Relaxed structures: Pm-3m LaPd3(110) on P6/mmm TiB2(10-11)

2 cells of LaPd3(110) on 4 of TiB2(10-11), with [1-10] along [1-210]; the film is strained by +2.3% and −0.8% in the plane and −0.4% along its normal. The learned potential PET-MAD placed the film on the substrate, for up to three pairs of terminations. DFT then relaxed up to 6 Å on each side of the interface, with the rest of the substrate held and the rest of the film rigid, and the same atoms of each slab alone.

The interface (48 B, 8 La, 24 Pd and 24 Ti atoms), relaxed in r2SCAN+rVV10:
104
Lattice="-6.0529 0 0 0 -8.302 0 0 0 35.84" pbc="T T F"
B -6.051 -6.536 6.687
B -3.024 -6.536 6.687
B -4.538 -2.385 6.687
B -1.511 -2.385 6.687
Ti -4.539 -8.226 6.989
Ti -1.512 -8.226 6.989
Ti -6.052 -4.075 6.989
Ti -3.026 -4.075 6.989
B -4.538 -5.909 7.149
B -1.512 -5.909 7.149
B -6.051 -1.758 7.149
B -3.025 -1.758 7.149
B -4.539 -4.822 8.628
B -1.513 -4.822 8.628
B -6.052 -0.671 8.628
B -3.026 -0.671 8.628
Ti -3.026 -6.615 8.993
Ti 0 -6.615 8.993
Ti -4.539 -2.464 8.993
Ti -1.513 -2.464 8.993
B -3.027 -4.262 9.298
B 0 -4.262 9.298
B -4.54 -0.111 9.298
B -1.514 -0.111 9.298
B -4.539 -7.32 10.672
B -1.513 -7.32 10.672
B -3.026 -3.169 10.672
B 0 -3.169 10.672
Ti -4.54 -4.965 10.995
Ti -1.513 -4.965 10.995
Ti -3.026 -0.814 10.995
Ti 0 -0.814 10.995
B -3.026 -6.764 11.334
B 0 -6.764 11.334
B -4.54 -2.613 11.334
B -1.513 -2.613 11.334
B -3.026 -5.661 12.689
B 0 -5.661 12.689
B -4.54 -1.51 12.689
B -1.513 -1.51 12.689
Ti -4.542 -7.466 13.025
Ti -1.516 -7.463 13.026
Ti -6.051 -3.312 13.026
Ti -3.024 -3.314 13.026
B -4.539 -5.105 13.358
B -1.514 -5.106 13.359
B -6.052 -0.955 13.359
B -3.028 -0.955 13.358
B -3.034 -8.165 14.727
B -0.004 -8.164 14.73
B -4.534 -4.014 14.727
B -1.51 -4.013 14.731
Ti -0.004 -5.813 15.046
Ti -1.511 -1.662 15.046
Ti -3.029 -5.813 15.064
Ti -4.538 -1.662 15.064
B -4.551 -7.608 15.406
B -1.523 -7.607 15.402
B -6.045 -3.456 15.402
B -3.017 -3.457 15.406
B -1.539 -6.469 16.742
B -6.029 -2.318 16.741
B -4.559 -6.473 16.758
B -3.009 -2.322 16.758
Ti -4.542 -4.157 17.044
Ti -3.027 -0.005 17.044
Ti -1.5 -4.165 17.086
Ti -0.016 -0.014 17.085
B -0.045 -5.854 17.319
B -1.47 -1.704 17.32
B -3.068 -5.877 17.41
B -4.501 -1.726 17.411
Pd -1.766 -6.687 18.958
Pd -5.021 -6.56 19.002
Pd -5.81 -2.536 18.956
Pd -2.556 -2.41 19.001
La -3.708 -4.589 20.429
Pd -0.715 -4.608 20.384
Pd -0.819 -0.461 20.384
La -3.876 -0.44 20.427
Pd -5.296 -6.667 21.831
Pd -2.27 -6.681 21.832
Pd -5.317 -2.53 21.833
Pd -2.293 -2.516 21.834
Pd -3.791 -4.601 23.32
La -0.767 -4.6 23.316
Pd -3.798 -0.449 23.319
La -0.768 -0.448 23.316
Pd -5.313 -6.676 24.778
Pd -2.274 -6.678 24.781
Pd -5.313 -2.525 24.778
Pd -2.274 -2.527 24.781
La -3.796 -4.602 26.211
La -3.796 -0.451 26.211
Pd -0.769 -4.603 26.313
Pd -0.769 -0.451 26.313
Pd -5.374 -6.678 27.785
Pd -2.213 -6.676 27.789
Pd -5.374 -2.527 27.785
Pd -2.213 -2.525 27.789
Pd -3.793 -4.604 28.979
Pd -3.793 -0.453 28.979
La -0.766 -4.597 29.195
La -0.766 -0.446 29.195

The strained slab of Pm-3m LaPd3(110) alone (8 La and 24 Pd atoms), relaxed in r2SCAN+rVV10:
32
Lattice="-6.0529 0 0 0 -8.302 0 0 0 23.04" pbc="T T F"
Pd -5.452 -6.651 6.493
Pd -2.161 -6.651 6.493
Pd -5.452 -2.499 6.493
Pd -2.161 -2.5 6.493
La -3.806 -4.575 7.587
La -3.806 -0.424 7.587
Pd -0.78 -4.575 7.765
Pd -0.78 -0.424 7.765
Pd -5.277 -6.65 9.23
Pd -2.332 -6.65 9.23
Pd -5.277 -2.499 9.23
Pd -2.332 -2.499 9.23
Pd -3.804 -4.574 10.645
La -0.779 -4.574 10.635
Pd -3.804 -0.423 10.645
La -0.779 -0.423 10.635
Pd -2.284 -6.65 12.114
Pd -5.323 -6.648 12.111
Pd -5.323 -2.497 12.111
Pd -2.284 -2.499 12.114
La -3.807 -4.574 13.544
La -3.807 -0.423 13.544
Pd -0.779 -4.575 13.646
Pd -0.779 -0.424 13.646
Pd -5.384 -6.65 15.117
Pd -2.223 -6.648 15.122
Pd -5.384 -2.499 15.117
Pd -2.223 -2.497 15.122
Pd -3.803 -4.577 16.312
Pd -3.803 -0.426 16.312
La -0.776 -4.569 16.528
La -0.776 -0.418 16.528

The interface (48 B, 8 La, 24 Pd and 24 Ti atoms), relaxed in r2SCAN+rVV10:
104
Lattice="-6.0529 0 0 0 -8.302 0 0 0 38.4" pbc="T T F"
B -6.051 -6.536 7.61
B -3.024 -6.536 7.61
B -4.538 -2.385 7.61
B -1.511 -2.385 7.61
Ti -4.539 -8.226 7.913
Ti -1.512 -8.226 7.913
Ti -6.052 -4.075 7.913
Ti -3.026 -4.075 7.913
B -4.538 -5.909 8.073
B -1.512 -5.909 8.073
B -6.051 -1.758 8.073
B -3.025 -1.758 8.073
B -4.539 -4.822 9.552
B -1.513 -4.822 9.552
B -6.052 -0.671 9.552
B -3.026 -0.671 9.552
Ti -3.026 -6.615 9.916
Ti 0 -6.615 9.916
Ti -4.539 -2.464 9.916
Ti -1.513 -2.464 9.916
B -3.027 -4.262 10.222
B 0 -4.262 10.222
B -4.54 -0.111 10.222
B -1.514 -0.111 10.222
B -4.539 -7.32 11.595
B -1.513 -7.32 11.595
B -3.026 -3.169 11.595
B 0 -3.169 11.595
Ti -4.54 -4.965 11.918
Ti -1.513 -4.965 11.918
Ti -3.026 -0.814 11.918
Ti 0 -0.814 11.918
B -3.026 -6.764 12.257
B 0 -6.764 12.257
B -4.54 -2.613 12.257
B -1.513 -2.613 12.257
B -3.026 -5.661 13.612
B 0 -5.661 13.612
B -4.54 -1.51 13.612
B -1.513 -1.51 13.612
Ti -1.517 -7.463 13.947
Ti -4.537 -7.462 13.951
Ti -3.026 -3.307 13.958
Ti 0 -3.314 13.953
B -4.538 -5.105 14.281
B -1.514 -5.104 14.281
B -3.026 -0.955 14.282
B 0 -0.954 14.277
B -0.006 -8.159 15.631
B -3.023 -8.166 15.652
B -4.544 -4.007 15.651
B -1.509 -4.009 15.654
Ti -3.02 -5.797 15.99
Ti -0.004 -5.81 15.973
Ti -4.544 -1.656 15.993
Ti -1.512 -1.659 15.992
B -4.533 -7.605 16.314
B -1.523 -7.599 16.323
B -3.026 -3.45 16.331
B -0.002 -3.45 16.337
B -4.536 -6.465 17.633
B -3.031 -2.321 17.679
B -1.514 -6.51 17.75
B -0.006 -2.37 17.832
Ti -0.007 -0.012 17.884
Ti -4.534 -4.167 17.952
Ti -1.528 -4.157 17.966
Ti -3.021 -0.025 18.034
B -0.005 -5.9 18.299
B -1.523 -1.733 18.345
B -3.01 -5.923 18.365
B -4.548 -1.766 18.355
Pd -4.657 -6.846 19.764
Pd -3.077 -2.527 19.886
Pd -2.814 -5.114 20.501
La -0.043 -4.561 20.948
La -0.207 -0.663 20.873
Pd -3.127 -0.21 21.138
Pd -1.65 -2.554 22.389
Pd -4.596 -2.519 22.396
Pd -4.724 -6.675 22.474
Pd -1.497 -6.674 22.472
La -3.115 -4.63 23.84
Pd -0.083 -4.559 23.862
Pd -0.098 -0.501 23.858
La -3.117 -0.436 23.956
Pd -4.626 -6.681 25.353
Pd -1.598 -6.68 25.351
Pd -4.626 -2.53 25.353
Pd -1.598 -2.529 25.351
La -0.081 -4.606 26.792
La -0.081 -0.455 26.792
Pd -3.136 -4.603 26.861
Pd -3.136 -0.452 26.861
Pd -1.676 -6.679 28.212
Pd -1.676 -2.528 28.212
Pd -4.544 -6.679 28.325
Pd -4.544 -2.528 28.325
Pd -6.028 -4.607 29.578
Pd -6.028 -0.456 29.578
La -3.085 -4.604 29.92
La -3.085 -0.453 29.92
Pd -1.116 -6.685 30.842
Pd -1.116 -2.534 30.842

The strained slab of Pm-3m LaPd3(110) alone (8 La and 24 Pd atoms), relaxed in r2SCAN+rVV10:
32
Lattice="-6.0529 0 0 0 -8.302 0 0 0 24" pbc="T T F"
Pd -4.226 -6.631 6.518
Pd -4.233 -2.477 6.515
La -0.103 -4.55 7.453
La -0.099 -0.398 7.45
Pd -3.043 -4.552 7.752
Pd -3.039 -0.405 7.752
Pd -1.551 -6.628 9.014
Pd -1.549 -2.477 9.017
Pd -4.709 -6.627 9.126
Pd -4.708 -2.476 9.126
Pd -0.117 -4.552 10.48
Pd -0.117 -0.401 10.479
La -3.127 -4.552 10.566
La -3.127 -0.401 10.566
Pd -4.643 -6.628 11.998
Pd -1.615 -6.626 11.997
Pd -4.643 -2.477 11.998
Pd -1.615 -2.475 11.997
La -0.098 -4.553 13.437
La -0.098 -0.402 13.437
Pd -3.153 -4.55 13.506
Pd -3.153 -0.399 13.506
Pd -1.693 -6.626 14.857
Pd -1.693 -2.475 14.857
Pd -4.561 -6.625 14.97
Pd -4.561 -2.474 14.97
Pd -6.045 -4.553 16.223
Pd -6.045 -0.403 16.223
La -3.102 -4.551 16.566
La -3.102 -0.4 16.566
Pd -1.133 -6.632 17.487
Pd -1.133 -2.481 17.487

The interface (48 B, 8 La, 24 Pd and 24 Ti atoms), relaxed in r2SCAN+rVV10:
104
Lattice="-6.0529 0 0 0 -8.302 0 0 0 35.84" pbc="T T F"
B -6.051 -6.536 6.518
B -3.024 -6.536 6.518
B -4.538 -2.385 6.518
B -1.511 -2.385 6.518
Ti -4.539 -8.226 6.821
Ti -1.512 -8.226 6.821
Ti -6.052 -4.075 6.821
Ti -3.026 -4.075 6.821
B -4.538 -5.909 6.981
B -1.512 -5.909 6.981
B -6.051 -1.758 6.981
B -3.025 -1.758 6.981
B -4.539 -4.822 8.46
B -1.513 -4.822 8.46
B -6.052 -0.671 8.46
B -3.026 -0.671 8.46
Ti -3.026 -6.615 8.825
Ti 0 -6.615 8.825
Ti -4.539 -2.464 8.825
Ti -1.513 -2.464 8.825
B -3.027 -4.262 9.13
B 0 -4.262 9.13
B -4.54 -0.111 9.13
B -1.514 -0.111 9.13
B -4.539 -7.32 10.503
B -1.513 -7.32 10.503
B -3.026 -3.169 10.503
B 0 -3.169 10.503
Ti -4.54 -4.965 10.826
Ti -1.513 -4.965 10.826
Ti -3.026 -0.814 10.826
Ti 0 -0.814 10.826
B -3.026 -6.764 11.165
B 0 -6.764 11.165
B -4.54 -2.613 11.165
B -1.513 -2.613 11.165
B -3.026 -5.661 12.52
B 0 -5.661 12.52
B -4.54 -1.51 12.52
B -1.513 -1.51 12.52
Ti -4.54 -7.465 12.858
Ti -1.51 -7.463 12.859
Ti -3.026 -3.314 12.858
Ti -0.003 -3.312 12.859
B -4.54 -5.107 13.189
B -1.513 -5.105 13.192
B -3.026 -0.956 13.189
B 0 -0.954 13.192
B -6.048 -8.167 14.569
B -3.027 -8.163 14.554
B -4.539 -4.012 14.554
B -1.518 -4.016 14.57
Ti -6.049 -5.805 14.883
Ti -3.024 -5.813 14.883
Ti -4.542 -1.662 14.884
Ti -1.517 -1.654 14.883
B -4.539 -7.605 15.241
B -1.504 -7.608 15.237
B -3.027 -3.454 15.241
B -0.009 -3.457 15.237
B -1.498 -6.474 16.571
B -0.016 -2.323 16.571
B -4.53 -6.509 16.662
B -3.036 -2.358 16.662
Ti -4.545 -4.15 16.848
Ti -3.021 0.001 16.848
Ti -1.515 -4.172 16.955
Ti -6.051 -0.021 16.955
B -6.037 -5.91 17.203
B -3.004 -5.897 17.193
B -1.529 -1.759 17.203
B -4.562 -1.746 17.193
Pd -1.439 -6.71 18.795
Pd -0.074 -2.559 18.795
La -4.396 -6.026 19.5
La -3.172 -1.876 19.5
Pd -1.847 -4.164 20.469
Pd -5.718 -0.012 20.473
Pd -2.524 -7.932 20.977
Pd -5.043 -3.781 20.979
La -0.733 -6.002 22.334
La -0.783 -1.852 22.334
Pd -3.761 -5.899 22.367
Pd -3.809 -1.746 22.367
Pd -5.275 -8.026 23.718
Pd -2.297 -3.875 23.716
Pd -2.268 -8.026 23.795
Pd -5.302 -3.875 23.796
Pd -0.759 -5.948 25.242
Pd -0.759 -1.797 25.242
La -3.785 -5.949 25.298
La -3.785 -1.798 25.298
Pd -5.363 -8.024 26.643
Pd -2.203 -8.024 26.64
Pd -5.363 -3.873 26.643
Pd -2.203 -3.873 26.64
Pd -3.786 -5.95 28.142
Pd -3.786 -1.8 28.142
La -0.76 -5.952 28.35
La -0.76 -1.801 28.35
Pd -5.175 -8.029 29.389
Pd -2.403 -8.027 29.383
Pd -5.175 -3.878 29.389
Pd -2.403 -3.876 29.383

The strained slab of Pm-3m LaPd3(110) alone (8 La and 24 Pd atoms), relaxed in r2SCAN+rVV10:
32
Lattice="-6.0529 0 0 0 -8.302 0 0 0 23.04" pbc="T T F"
La -3.785 -5.937 6.557
La -3.785 -1.786 6.557
Pd -0.76 -5.939 6.706
Pd -0.76 -1.788 6.706
Pd -5.266 -8.014 7.904
Pd -2.306 -8.014 7.904
Pd -5.266 -3.863 7.904
Pd -2.306 -3.863 7.904
Pd -3.786 -5.938 9.4
Pd -3.786 -1.787 9.4
La -0.759 -5.939 9.52
La -0.759 -1.788 9.52
Pd -5.273 -8.014 10.893
Pd -2.3 -8.014 10.892
Pd -5.273 -3.863 10.893
Pd -2.3 -3.863 10.892
La -3.787 -5.939 12.431
Pd -0.76 -5.938 12.375
La -3.787 -1.788 12.431
Pd -0.76 -1.787 12.375
Pd -5.365 -8.014 13.776
Pd -2.205 -8.013 13.773
Pd -5.365 -3.863 13.776
Pd -2.205 -3.862 13.773
Pd -3.788 -5.94 15.275
Pd -3.788 -1.789 15.275
La -0.762 -5.941 15.483
La -0.762 -1.79 15.483
Pd -5.177 -8.018 16.522
Pd -2.404 -8.017 16.515
Pd -5.177 -3.867 16.522
Pd -2.404 -3.866 16.515
